Relaxed structures from a DFT study of these cases:
- bis(cyclopentadienyl)dihydridomolybdenum adsorbed on methylated amorphous SiO2 (a model of SiOCH), with 2.8 Si-CH3 and 1.4 OH per nm²
- the reaction O-H* + MoCp2H2 → O-MoH2(C5H5)* + CpH (MoCp2H2 = bis(cyclopentadienyl)dihydridomolybdenum) on methylated amorphous SiO2 (a model of SiOCH), with 2.8 Si-CH3 and 1.4 OH per nm²
- the reaction O-H* + MoCp2H2 → O-MoH(C5H5)2* + H2 (MoCp2H2 = bis(cyclopentadienyl)dihydridomolybdenum) on methylated amorphous SiO2 (a model of SiOCH), with 2.8 Si-CH3 and 1.4 OH per nm²

They can include metastable forms and reference structures, such as a clean host or a free molecule. Learned potentials proposed many of the starting structures, and made any amorphous part.

A slab (C14H32MoO56Si29), relaxed in r2SCAN+rVV10 with the first 34 atoms held:
132
Lattice="12.0481 0 0 -0.1842 12.0409 0 0 0 32.5" pbc="T T F"
H 6.495 8.504 6
H 1.397 2.37 6.221
H 5.891 4.253 6.189
H 11.44 11.547 6.236
O 0.269 11.59 6.618
O 0.771 2.226 6.933
O 8.161 3.645 7.092
H 10.634 4.226 7.212
Si 6.606 3.958 7.436
Si 6.571 8.685 7.449
Si 0.771 0.764 7.654
O 7.192 10.182 7.744
H 2.94 4.14 7.884
Si 9.444 3.98 8.027
O 5.941 2.668 8.148
O 7.549 7.546 8.092
O 5.076 8.57 8.086
O 2.237 0.405 8.21
O 6.488 5.182 8.481
O 9.145 0.083 8.704
O 11.695 0.874 8.784
O 9.067 5.368 8.81
O 3.884 10.753 8.875
O 9.703 2.679 8.951
Si 7.654 6.183 8.968
Si 7.948 10.878 9
Si 3.326 0.06 9.346
Si 10.2 1.178 9.301
Si 4.285 9.267 9.312
O 8.806 9.659 9.647
O 2.968 8.441 9.835
O 6.863 11.426 10.101
O 5.329 9.28 10.562
O 2.308 11.819 10.685
Si 3.01 4.296 9.331
O 3.007 5.891 9.467
O 4.474 1.164 9.664
Si 5.366 2.517 9.669
O 4.378 3.744 9.99
O 1.798 3.594 10.153
O 7.306 6.469 10.515
Si 2.849 7.022 10.579
O 6.542 2.644 10.799
O 10.319 1.081 10.905
Si 9.206 9.487 11.214
O 1.407 6.789 11.288
O 10.681 10.037 11.489
O 11.728 3.239 11.554
O 4.137 7.029 11.579
Si 1.297 3.308 11.67
O 9.018 7.974 11.722
Si 7.093 11.467 11.711
Si 10.469 2.31 11.949
O 9.046 3.144 11.897
Si 4.967 8.4 11.915
O 7.916 0.853 12.049
Si 7.572 2.418 12.034
Si 7.672 7.097 11.951
Si 2.013 0.293 12.135
O 8.184 10.361 12.098
O 1.978 1.928 12.223
O 0.322 11.835 12.338
O 6.407 7.97 12.518
O 1.678 4.568 12.646
Si 1.151 6.115 12.749
O 5.866 11.251 12.741
Si 11.443 10.607 12.794
O 3.966 9.25 12.854
O 7.994 5.964 13.03
O 11.687 6.135 13.344
O 0.296 9.352 13.266
O 2.747 11.622 13.268
O 10.776 1.788 13.434
O 7.036 2.762 13.527
H 9.214 3.89 13.731
O 1.929 7.154 13.743
O 10.436 11.229 13.919
Si 3.354 10.275 13.954
Si 1.139 8.47 14.332
Si 5.974 11.232 14.402
Si 10.298 0.685 14.531
O 9.161 4.277 14.616
Si 8.493 5.768 14.569
H 7.064 9.107 14.743
H 8.288 10.369 14.709
O 8.728 0.988 14.753
O 6.195 0.719 14.919
Si 7.355 1.856 14.885
Si 11.289 6.491 14.922
O 9.698 6.812 14.947
O 2.277 9.475 14.874
O 4.545 10.682 14.943
C 7.287 10.129 15.055
H 1.493 1.917 15.277
H 6.229 5.436 15.436
O 0.052 7.865 15.369
H 4.04 1.16 15.709
C 7.093 6.035 15.727
H 6.796 7.086 15.699
H 11.397 4.184 15.759
O 11.001 0.92 15.947
H 0.869 5.059 16.029
C 11.827 5.143 16.047
H 7.274 10.164 16.148
C 2.026 1.992 16.212
H 11.812 0.477 16.266
C 3.362 1.568 16.44
H 1.087 11.759 16.425
C 7.238 2.744 16.485
H 6.307 3.308 16.563
H 8.08 3.405 16.666
H 7.356 5.793 16.757
H 11.534 5.362 17.077
H 3.618 9.985 17.12
H 7.227 1.976 17.262
H 0.987 9.452 17.267
C 1.496 2.514 17.417
H 0.494 2.882 17.55
Mo 2.062 0.285 17.818
C 3.658 1.851 17.813
C 2.947 10.313 17.896
C 1.559 10.016 17.986
H 0.467 0.582 18.25
H 4.608 1.686 18.296
C 2.498 2.433 18.422
C 3.28 11.094 19.048
C 1.042 10.604 19.162
H 4.265 11.451 19.301
H 2.405 2.783 19.437
H 0.014 10.564 19.485
C 2.095 11.285 19.831
H 2.017 11.805 20.771

A slab (C14H32MoO56Si29), relaxed in r2SCAN+rVV10 with the first 34 atoms held:
132
Lattice="12.0481 0 0 -0.1842 12.0409 0 0 0 32.5" pbc="T T F"
H 6.495 8.504 6
H 1.397 2.37 6.221
H 5.891 4.253 6.189
H 11.44 11.547 6.236
O 0.269 11.59 6.618
O 0.771 2.226 6.933
O 8.161 3.645 7.092
H 10.634 4.226 7.212
Si 6.606 3.958 7.436
Si 6.571 8.685 7.449
Si 0.771 0.764 7.654
O 7.192 10.182 7.744
H 2.94 4.14 7.884
Si 9.444 3.98 8.027
O 5.941 2.668 8.148
O 7.549 7.546 8.092
O 5.076 8.57 8.086
O 2.237 0.405 8.21
O 6.488 5.182 8.481
O 9.145 0.083 8.704
O 11.695 0.874 8.784
O 9.067 5.368 8.81
O 3.884 10.753 8.875
O 9.703 2.679 8.951
Si 7.654 6.183 8.968
Si 7.948 10.878 9
Si 3.326 0.06 9.346
Si 10.2 1.178 9.301
Si 4.285 9.267 9.312
O 8.806 9.659 9.647
O 2.968 8.441 9.835
O 6.863 11.426 10.101
O 5.329 9.28 10.562
O 2.308 11.819 10.685
Si 3.011 4.297 9.332
O 3.003 5.892 9.47
O 4.473 1.165 9.664
Si 5.365 2.517 9.668
O 4.381 3.746 9.989
O 1.801 3.592 10.154
O 7.305 6.47 10.515
Si 2.848 7.023 10.582
O 6.54 2.638 10.802
O 10.322 1.083 10.904
Si 9.207 9.485 11.212
O 1.408 6.791 11.296
O 10.686 10.031 11.477
O 11.73 3.246 11.553
O 4.138 7.03 11.58
Si 1.301 3.309 11.671
O 9.016 7.973 11.723
Si 7.095 11.467 11.712
Si 10.468 2.32 11.938
O 9.044 3.15 11.885
Si 4.962 8.404 11.918
Si 7.574 2.418 12.033
Si 7.668 7.099 11.951
Si 2.017 0.291 12.138
O 7.923 0.853 12.056
O 8.191 10.365 12.097
O 1.976 1.927 12.224
O 0.325 11.834 12.34
O 6.405 7.974 12.519
O 1.683 4.569 12.648
O 5.87 11.251 12.74
Si 1.154 6.115 12.756
O 3.953 9.25 12.85
Si 11.445 10.602 12.782
O 7.989 5.966 13.031
O 0.289 9.35 13.27
O 2.749 11.623 13.272
O 10.766 1.794 13.424
O 11.692 6.129 13.354
O 7.049 2.765 13.529
H 9.21 3.897 13.739
O 1.93 7.157 13.749
O 10.428 11.228 13.9
Si 3.355 10.275 13.962
Si 1.137 8.471 14.339
Si 5.975 11.233 14.405
Si 10.291 0.684 14.507
O 9.154 4.282 14.624
Si 8.489 5.777 14.572
H 7.08 9.12 14.741
H 8.299 10.385 14.714
O 8.738 0.996 14.791
O 6.193 0.726 14.909
Si 7.352 1.86 14.891
Si 11.287 6.493 14.931
O 9.696 6.819 14.943
O 2.267 9.485 14.878
O 4.557 10.665 14.939
C 7.298 10.141 15.057
H 1.39 1.89 15.245
H 6.219 5.465 15.433
O 0.049 7.868 15.373
H 4.027 1.603 15.653
C 7.09 6.051 15.729
H 6.807 7.106 15.711
H 11.388 4.19 15.771
O 11.042 0.882 15.918
H 11.947 0.562 16.047
H 0.853 5.062 16.069
C 11.812 5.149 16.066
H 7.277 10.173 16.149
C 1.897 2.016 16.189
C 3.307 1.933 16.385
C 7.229 2.757 16.484
H 6.329 3.372 16.528
H 8.097 3.377 16.685
H -0.134 10.617 16.736
H 2.917 11.651 16.666
H 7.35 5.797 16.757
H 11.501 5.368 17.09
H 7.15 1.997 17.265
C 1.328 2.464 17.427
H 2.186 9.484 17.457
H 0.281 2.649 17.603
C 0.449 10.875 17.606
C 3.603 2.341 17.709
Mo 2.226 0.452 17.813
C 1.642 10.217 18.027
H 4.585 2.372 18.151
C 2.389 2.663 18.367
H 3.731 0.173 18.505
H 11.442 0.378 18.651
C 0.083 11.786 18.652
C 1.993 10.696 19.312
H 2.293 3.017 19.381
C 1.046 11.675 19.706
H 2.854 10.388 19.882
H 1.227 0.172 20.639

A slab (C14H32MoO56Si29), relaxed in r2SCAN+rVV10 with the first 34 atoms held:
132
Lattice="12.0481 0 0 -0.1842 12.0409 0 0 0 32.5" pbc="T T F"
H 6.495 8.504 6
H 1.397 2.37 6.221
H 5.891 4.253 6.189
H 11.44 11.547 6.236
O 0.269 11.59 6.618
O 0.771 2.226 6.933
O 8.161 3.645 7.092
H 10.634 4.226 7.212
Si 6.606 3.958 7.436
Si 6.571 8.685 7.449
Si 0.771 0.764 7.654
O 7.192 10.182 7.744
H 2.94 4.14 7.884
Si 9.444 3.98 8.027
O 5.941 2.668 8.148
O 7.549 7.546 8.092
O 5.076 8.57 8.086
O 2.237 0.405 8.21
O 6.488 5.182 8.481
O 9.145 0.083 8.704
O 11.695 0.874 8.784
O 9.067 5.368 8.81
O 3.884 10.753 8.875
O 9.703 2.679 8.951
Si 7.654 6.183 8.968
Si 7.948 10.878 9
Si 3.326 0.06 9.346
Si 10.2 1.178 9.301
Si 4.285 9.267 9.312
O 8.806 9.659 9.647
O 2.968 8.441 9.835
O 6.863 11.426 10.101
O 5.329 9.28 10.562
O 2.308 11.819 10.685
Si 3.01 4.296 9.331
O 3.005 5.891 9.465
O 4.473 1.165 9.664
Si 5.365 2.518 9.668
O 4.379 3.746 9.99
O 1.8 3.592 10.154
O 7.304 6.471 10.514
Si 2.849 7.022 10.578
O 6.541 2.645 10.796
O 10.317 1.081 10.905
Si 9.206 9.488 11.215
O 1.407 6.786 11.287
O 11.729 3.237 11.55
O 10.68 10.039 11.494
O 4.138 7.027 11.577
Si 1.299 3.303 11.669
O 9.015 7.975 11.723
Si 7.092 11.469 11.711
Si 10.467 2.314 11.945
O 9.044 3.149 11.891
Si 7.668 7.1 11.95
Si 4.963 8.402 11.916
Si 7.571 2.421 12.031
Si 2.016 0.288 12.139
O 7.915 0.856 12.051
O 8.186 10.365 12.098
O 1.981 1.926 12.226
O 0.322 11.838 12.338
O 6.404 7.973 12.52
O 1.673 4.565 12.648
Si 1.146 6.112 12.746
O 5.865 11.251 12.737
Si 11.441 10.615 12.798
O 3.955 9.246 12.85
O 7.988 5.963 13.026
O 11.68 6.132 13.338
O 0.291 9.359 13.277
O 2.747 11.613 13.27
O 10.768 1.799 13.433
O 7.033 2.77 13.522
H 9.21 3.891 13.74
O 1.921 7.149 13.742
O 10.434 11.243 13.921
Si 3.354 10.268 13.963
Si 1.136 8.468 14.333
Si 5.972 11.234 14.4
Si 10.287 0.7 14.53
O 9.15 4.28 14.623
Si 8.483 5.773 14.567
H 8.299 10.391 14.697
O 8.717 0.996 14.76
H 7.081 9.125 14.761
O 6.178 0.727 14.905
Si 7.34 1.862 14.88
Si 11.279 6.491 14.915
O 9.689 6.818 14.94
O 2.278 9.462 14.88
O 4.558 10.66 14.939
C 7.302 10.152 15.056
H 1.686 2.256 15.238
H 6.219 5.446 15.433
O 0.044 7.861 15.366
H 11.401 4.179 15.734
C 7.083 6.045 15.723
H 6.787 7.096 15.692
H 4.175 1.47 15.824
O 10.979 0.926 15.957
C 11.809 5.141 16.041
H 0.852 5.076 16.055
H 7.295 10.204 16.148
H 1.139 11.991 16.064
H 11.89 0.616 16.167
C 2.114 2.21 16.229
C 3.432 1.794 16.535
C 7.212 2.75 16.48
H 6.289 3.327 16.55
H 8.062 3.398 16.673
H 2.996 11.526 16.742
H 7.345 5.805 16.754
H -0.02 9.971 16.9
H 11.483 5.346 17.064
H 7.177 1.98 17.256
C 1.435 2.512 17.437
H 0.419 2.858 17.52
Mo 1.995 0.297 17.583
H 2.469 9.365 17.642
C 0.506 10.4 17.738
C 3.604 1.85 17.95
C 1.824 10.073 18.136
H 4.517 1.641 18.485
C 2.364 2.304 18.505
C -0.003 11.4 18.61
H 11.059 11.832 18.568
C 2.161 10.859 19.273
H 2.167 2.481 19.551
C 1.023 11.678 19.57
H 3.082 10.806 19.83
H 1.124 0.328 20.394

A slab (C14H32MoO56Si29), relaxed in r2SCAN+rVV10 with the first 34 atoms held:
132
Lattice="12.0481 0 0 -0.1842 12.0409 0 0 0 32.5" pbc="T T F"
H 6.495 8.504 6
H 1.397 2.37 6.221
H 5.891 4.253 6.189
H 11.44 11.547 6.236
O 0.269 11.59 6.618
O 0.771 2.226 6.933
O 8.161 3.645 7.092
H 10.634 4.226 7.212
Si 6.606 3.958 7.436
Si 6.571 8.685 7.449
Si 0.771 0.764 7.654
O 7.192 10.182 7.744
H 2.94 4.14 7.884
Si 9.444 3.98 8.027
O 5.941 2.668 8.148
O 7.549 7.546 8.092
O 5.076 8.57 8.086
O 2.237 0.405 8.21
O 6.488 5.182 8.481
O 9.145 0.083 8.704
O 11.695 0.874 8.784
O 9.067 5.368 8.81
O 3.884 10.753 8.875
O 9.703 2.679 8.951
Si 7.654 6.183 8.968
Si 7.948 10.878 9
Si 3.326 0.06 9.346
Si 10.2 1.178 9.301
Si 4.285 9.267 9.312
O 8.806 9.659 9.647
O 2.968 8.441 9.835
O 6.863 11.426 10.101
O 5.329 9.28 10.562
O 2.308 11.819 10.685
Si 3.011 4.296 9.331
O 3.007 5.891 9.466
O 4.473 1.164 9.664
Si 5.365 2.517 9.668
O 4.38 3.745 9.99
O 1.8 3.593 10.154
O 7.304 6.47 10.514
Si 2.85 7.022 10.578
O 6.542 2.644 10.797
O 10.318 1.081 10.905
Si 9.205 9.488 11.215
O 1.407 6.786 11.286
O 11.729 3.238 11.549
O 10.679 10.038 11.495
O 4.137 7.028 11.578
Si 1.299 3.304 11.669
O 9.015 7.975 11.723
Si 7.092 11.469 11.712
Si 10.467 2.314 11.944
O 9.045 3.149 11.891
Si 7.669 7.099 11.95
Si 4.963 8.402 11.917
Si 7.572 2.421 12.031
Si 2.015 0.289 12.139
O 7.917 0.855 12.05
O 8.184 10.364 12.099
O 1.98 1.926 12.226
O 0.321 11.838 12.336
O 6.405 7.972 12.519
O 1.675 4.565 12.648
Si 1.147 6.112 12.744
O 5.864 11.254 12.738
Si 11.441 10.614 12.798
O 3.959 9.247 12.853
O 7.989 5.963 13.028
O 11.681 6.133 13.336
O 0.292 9.359 13.276
O 2.745 11.613 13.27
O 10.769 1.799 13.432
O 7.035 2.769 13.523
H 9.209 3.891 13.739
O 1.922 7.149 13.742
O 10.437 11.242 13.923
Si 3.354 10.27 13.964
Si 1.137 8.468 14.333
Si 5.971 11.236 14.401
Si 10.291 0.7 14.53
O 9.149 4.278 14.623
Si 8.484 5.772 14.568
H 7.078 9.124 14.746
H 8.296 10.391 14.705
O 8.721 0.994 14.761
O 6.183 0.728 14.909
Si 7.345 1.862 14.882
Si 11.281 6.49 14.914
O 9.691 6.815 14.942
O 2.278 9.463 14.88
O 4.554 10.668 14.941
C 7.297 10.148 15.054
H 1.8 2.241 15.263
H 6.214 5.462 15.428
O 0.045 7.86 15.365
H 11.396 4.178 15.732
C 7.085 6.048 15.725
H 6.802 7.103 15.704
O 10.985 0.929 15.955
H 4.251 1.442 15.968
H 0.858 5.062 16.033
C 11.816 5.137 16.035
H 7.282 10.187 16.146
H 1.155 11.997 16.08
H 11.896 0.621 16.169
C 2.178 2.191 16.274
C 7.22 2.753 16.48
H 6.31 3.351 16.54
C 3.478 1.77 16.644
H 8.081 3.384 16.68
H 7.343 5.795 16.753
H 2.995 11.506 16.798
H -0.08 10.007 16.875
H 11.506 5.345 17.062
H 7.16 1.986 17.257
C 1.442 2.497 17.448
H 0.426 2.853 17.482
Mo 1.979 0.281 17.618
H 2.39 9.34 17.629
C 0.447 10.41 17.726
C 3.58 1.822 18.065
C 1.754 10.05 18.131
H 4.462 1.605 18.645
C 2.316 2.282 18.56
C -0.05 11.404 18.61
H 11.021 11.858 18.565
C 2.095 10.809 19.285
H 2.07 2.461 19.594
C 0.97 11.645 19.586
H 3.01 10.73 19.848
H 1.077 0.281 20.42

A slab (C14H32MoO56Si29), relaxed in r2SCAN+rVV10 with the first 34 atoms held:
132
Lattice="12.0481 0 0 -0.1842 12.0409 0 0 0 32.5" pbc="T T F"
H 6.495 8.504 6
H 1.397 2.37 6.221
H 5.891 4.253 6.189
H 11.44 11.547 6.236
O 0.269 11.59 6.618
O 0.771 2.226 6.933
O 8.161 3.645 7.092
H 10.634 4.226 7.212
Si 6.606 3.958 7.436
Si 6.571 8.685 7.449
Si 0.771 0.764 7.654
O 7.192 10.182 7.744
H 2.94 4.14 7.884
Si 9.444 3.98 8.027
O 5.941 2.668 8.148
O 7.549 7.546 8.092
O 5.076 8.57 8.086
O 2.237 0.405 8.21
O 6.488 5.182 8.481
O 9.145 0.083 8.704
O 11.695 0.874 8.784
O 9.067 5.368 8.81
O 3.884 10.753 8.875
O 9.703 2.679 8.951
Si 7.654 6.183 8.968
Si 7.948 10.878 9
Si 3.326 0.06 9.346
Si 10.2 1.178 9.301
Si 4.285 9.267 9.312
O 8.806 9.659 9.647
O 2.968 8.441 9.835
O 6.863 11.426 10.101
O 5.329 9.28 10.562
O 2.308 11.819 10.685
Si 3.015 4.3 9.332
O 2.993 5.893 9.487
O 4.472 1.167 9.666
Si 5.369 2.518 9.672
O 4.387 3.75 9.989
O 1.806 3.582 10.144
O 7.287 6.479 10.506
Si 2.842 7.028 10.598
O 6.543 2.636 10.809
O 10.339 1.089 10.903
Si 9.206 9.479 11.211
O 1.416 6.786 11.339
O 10.69 10.014 11.476
O 11.743 3.263 11.559
O 4.136 7.041 11.59
Si 1.316 3.313 11.665
O 9.014 7.966 11.713
Si 7.101 11.471 11.714
Si 10.486 2.326 11.936
O 9.059 3.151 11.882
Si 7.66 7.102 11.94
Si 4.966 8.411 11.923
O 7.945 0.852 12.044
Si 7.589 2.416 12.034
Si 2.014 0.29 12.134
O 8.188 10.358 12.096
O 1.975 1.923 12.218
O 0.329 11.815 12.34
O 6.409 7.985 12.519
O 1.735 4.557 12.645
Si 1.206 6.101 12.81
Si 11.449 10.584 12.782
O 5.877 11.28 12.752
O 3.979 9.263 12.874
O 7.964 5.95 13.001
O 0.289 9.332 13.281
O 2.753 11.63 13.266
O 10.795 1.792 13.418
O 7.081 2.754 13.537
O 11.768 6.049 13.464
H 9.239 3.935 13.677
O 1.971 7.181 13.77
O 10.426 11.219 13.885
Si 3.363 10.293 13.968
Si 1.154 8.479 14.359
Si 5.978 11.254 14.418
Si 10.324 0.676 14.496
Si 8.517 5.8 14.526
H 3.912 2.235 14.589
O 9.211 4.319 14.564
H 7.048 9.113 14.724
H 8.283 10.363 14.72
O 8.774 0.977 14.794
H 1.355 2.999 14.805
O 9.695 6.894 14.836
O 6.237 0.736 14.946
Si 7.402 1.864 14.905
O 2.266 9.521 14.892
Si 11.271 6.512 14.985
O 4.541 10.726 14.958
C 7.277 10.126 15.057
O 0.082 7.864 15.403
C 3.317 2.192 15.486
H 6.308 5.397 15.491
C 1.959 2.585 15.596
C 7.154 6.045 15.723
H 6.817 7.083 15.664
H 0.012 0.847 15.927
O 11.099 0.861 15.901
H 4.36 4.303 15.857
H 2.429 4.863 15.879
H 11.084 4.307 16.043
H 7.257 10.142 16.149
C 11.541 5.262 16.299
C 7.323 2.776 16.49
H 0.557 5.107 16.487
H 6.382 3.324 16.58
H 8.165 3.448 16.631
C 3.765 1.734 16.757
H 7.468 5.856 16.751
C 1.54 2.389 16.941
H 4.73 1.301 16.961
Mo 3.213 3.931 17.035
H 4.981 6.394 17.027
H 11.082 5.628 17.222
H 7.345 2.022 17.283
H 0.556 2.59 17.334
H 2.372 6.877 17.258
C 2.66 1.852 17.657
C 4.309 5.868 17.681
C 2.924 6.13 17.807
C 4.659 4.793 18.553
H 2.657 1.556 18.694
H 5.652 4.415 18.736
C 2.379 5.221 18.743
H 1.347 5.175 19.055
C 3.451 4.397 19.213
H 3.367 3.626 19.962

A slab (C14H32MoO56Si29), relaxed in r2SCAN+rVV10 with the first 34 atoms held:
132
Lattice="12.0481 0 0 -0.1842 12.0409 0 0 0 32.5" pbc="T T F"
H 6.495 8.504 6
H 1.397 2.37 6.221
H 5.891 4.253 6.189
H 11.44 11.547 6.236
O 0.269 11.59 6.618
O 0.771 2.226 6.933
O 8.161 3.645 7.092
H 10.634 4.226 7.212
Si 6.606 3.958 7.436
Si 6.571 8.685 7.449
Si 0.771 0.764 7.654
O 7.192 10.182 7.744
H 2.94 4.14 7.884
Si 9.444 3.98 8.027
O 5.941 2.668 8.148
O 7.549 7.546 8.092
O 5.076 8.57 8.086
O 2.237 0.405 8.21
O 6.488 5.182 8.481
O 9.145 0.083 8.704
O 11.695 0.874 8.784
O 9.067 5.368 8.81
O 3.884 10.753 8.875
O 9.703 2.679 8.951
Si 7.654 6.183 8.968
Si 7.948 10.878 9
Si 3.326 0.06 9.346
Si 10.2 1.178 9.301
Si 4.285 9.267 9.312
O 8.806 9.659 9.647
O 2.968 8.441 9.835
O 6.863 11.426 10.101
O 5.329 9.28 10.562
O 2.308 11.819 10.685
Si 3.012 4.297 9.33
O 3.006 5.892 9.467
O 4.472 1.164 9.661
Si 5.363 2.516 9.668
O 4.381 3.747 9.988
O 1.801 3.591 10.147
O 7.307 6.463 10.516
Si 2.847 7.023 10.579
O 6.531 2.63 10.807
O 10.323 1.09 10.903
Si 9.201 9.485 11.216
O 1.404 6.795 11.287
O 11.723 3.264 11.533
O 10.675 10.032 11.504
O 4.135 7.029 11.58
Si 1.294 3.312 11.663
O 9.019 7.97 11.72
Si 7.091 11.473 11.714
Si 10.458 2.343 11.919
O 9.031 3.166 11.856
Si 4.972 8.396 11.914
Si 7.574 2.418 12.032
Si 7.676 7.091 11.951
Si 2 0.29 12.133
O 7.931 0.853 12.058
O 8.169 10.353 12.098
O 1.959 1.925 12.214
O 0.312 11.826 12.344
O 6.41 7.962 12.518
O 1.687 4.573 12.636
Si 1.153 6.119 12.747
O 5.86 11.277 12.744
Si 11.424 10.611 12.814
O 3.985 9.25 12.86
O 8.004 5.964 13.035
O 11.688 6.109 13.343
O 0.25 9.358 13.335
O 2.731 11.611 13.264
O 10.739 1.839 13.411
O 7.063 2.766 13.532
O 1.917 7.167 13.74
H 9.212 3.882 13.753
Si 3.355 10.27 13.95
O 10.396 11.257 13.909
Si 1.128 8.47 14.373
Si 5.956 11.262 14.408
Si 10.318 0.728 14.51
O 9.152 4.272 14.634
Si 8.494 5.768 14.577
H 7.058 9.133 14.726
H 8.269 10.409 14.705
O 8.757 1.017 14.823
O 6.205 0.743 14.929
Si 7.366 1.874 14.903
Si 11.3 6.443 14.926
O 2.286 9.473 14.875
O 4.525 10.717 14.948
O 9.712 6.793 14.964
C 7.271 10.152 15.052
H 6.214 5.496 15.429
O 0.061 7.806 15.394
H 11.458 4.107 15.7
C 7.095 6.064 15.729
H 6.833 7.124 15.71
O 11.203 0.987 15.822
C 11.829 5.074 16.037
H 2.263 0.371 16.103
H 0.873 5.039 16.077
H 7.257 10.175 16.145
H 11.617 0.235 16.305
H 0.25 10.787 16.423
C 7.223 2.78 16.493
H 6.319 3.388 16.529
H 10.182 9.581 16.481
H 8.086 3.403 16.704
H 7.346 5.805 16.758
H 11.468 5.242 17.055
C 2.191 0.187 17.164
H 7.136 2.021 17.275
H 3.393 10.52 17.438
C 10.461 9.753 17.509
H 1.252 9.426 17.569
H 0.731 1.739 17.82
C 2.702 11.223 17.875
H 9.636 11.79 17.935
H 11.538 7.878 18.005
C 1.36 0.899 18.07
Mo 0.423 10.777 18.104
C 11.177 8.842 18.321
C 10.202 10.933 18.266
C 2.32 11.293 19.245
C 1.562 0.325 19.365
C 11.382 9.434 19.595
C 10.773 10.73 19.564
H 2.712 10.685 20.043
H 1.102 0.661 20.28
H 11.877 8.974 20.434
H 10.724 11.424 20.387

A slab (C4H20O56Si29), relaxed in r2SCAN+rVV10 with the first 34 atoms held:
109
Lattice="12.0481 0 0 -0.1842 12.0409 0 0 0 32.5" pbc="T T F"
H 6.495 8.504 6
H 1.397 2.37 6.221
H 5.891 4.253 6.189
H 11.44 11.547 6.236
O 0.269 11.59 6.618
O 0.771 2.226 6.933
O 8.161 3.645 7.092
H 10.634 4.226 7.212
Si 6.606 3.958 7.436
Si 6.571 8.685 7.449
Si 0.771 0.764 7.654
O 7.192 10.182 7.744
H 2.94 4.14 7.884
Si 9.444 3.98 8.027
O 5.941 2.668 8.148
O 7.549 7.546 8.092
O 5.076 8.57 8.086
O 2.237 0.405 8.21
O 6.488 5.182 8.481
O 9.145 0.083 8.704
O 11.695 0.874 8.784
O 9.067 5.368 8.81
O 3.884 10.753 8.875
O 9.703 2.679 8.951
Si 7.654 6.183 8.968
Si 7.948 10.878 9
Si 3.326 0.06 9.346
Si 10.2 1.178 9.301
Si 4.285 9.267 9.312
O 8.806 9.659 9.647
O 2.968 8.441 9.835
O 6.863 11.426 10.101
O 5.329 9.28 10.562
O 2.308 11.819 10.685
Si 3.014 4.297 9.332
O 3.009 5.892 9.472
O 4.473 1.164 9.662
Si 5.368 2.514 9.671
O 4.384 3.745 9.99
O 1.801 3.596 10.151
O 7.306 6.465 10.516
Si 2.849 7.024 10.582
O 6.537 2.626 10.811
O 10.325 1.085 10.903
Si 9.203 9.48 11.211
O 1.408 6.795 11.295
O 11.728 3.257 11.548
O 10.683 10.027 11.47
O 4.136 7.033 11.584
Si 1.299 3.316 11.668
O 9.019 7.968 11.72
Si 7.093 11.466 11.715
Si 10.469 2.326 11.933
O 9.043 3.151 11.876
Si 4.968 8.403 11.919
Si 7.579 2.411 12.039
Si 7.673 7.092 11.952
Si 2.008 0.296 12.131
O 7.933 0.845 12.064
O 8.181 10.353 12.096
O 1.967 1.929 12.217
O 0.318 11.83 12.332
O 6.409 7.968 12.517
O 1.689 4.575 12.644
O 5.864 11.262 12.744
Si 1.16 6.121 12.757
Si 11.44 10.597 12.773
O 3.973 9.25 12.867
O 7.999 5.964 13.034
O 0.284 9.347 13.271
O 2.736 11.622 13.264
O 10.766 1.799 13.417
O 11.702 6.127 13.362
O 7.074 2.758 13.541
H 9.21 3.892 13.739
O 1.936 7.169 13.747
O 10.419 11.224 13.886
Si 3.354 10.283 13.957
Si 1.137 8.477 14.344
Si 5.966 11.244 14.411
Si 10.319 0.682 14.502
O 9.17 4.281 14.623
Si 8.501 5.773 14.575
H 7.056 9.109 14.705
H 8.275 10.374 14.726
O 8.781 1.014 14.84
O 6.231 0.725 14.928
Si 7.381 1.865 14.912
Si 11.3 6.485 14.94
O 2.254 9.512 14.88
O 4.529 10.716 14.95
O 9.709 6.812 14.953
C 7.269 10.121 15.05
H 6.232 5.462 15.436
O 0.057 7.863 15.379
C 7.1 6.053 15.728
H 6.815 7.107 15.697
H 11.428 4.176 15.784
O 11.162 0.853 15.873
H 11.935 0.303 16.005
H 0.877 5.08 16.083
C 11.834 5.143 16.077
H 7.237 10.127 16.143
C 7.237 2.771 16.498
H 6.323 3.363 16.538
H 8.091 3.411 16.7
H 7.358 5.811 16.76
H 11.515 5.359 17.099
H 7.172 2.015 17.284
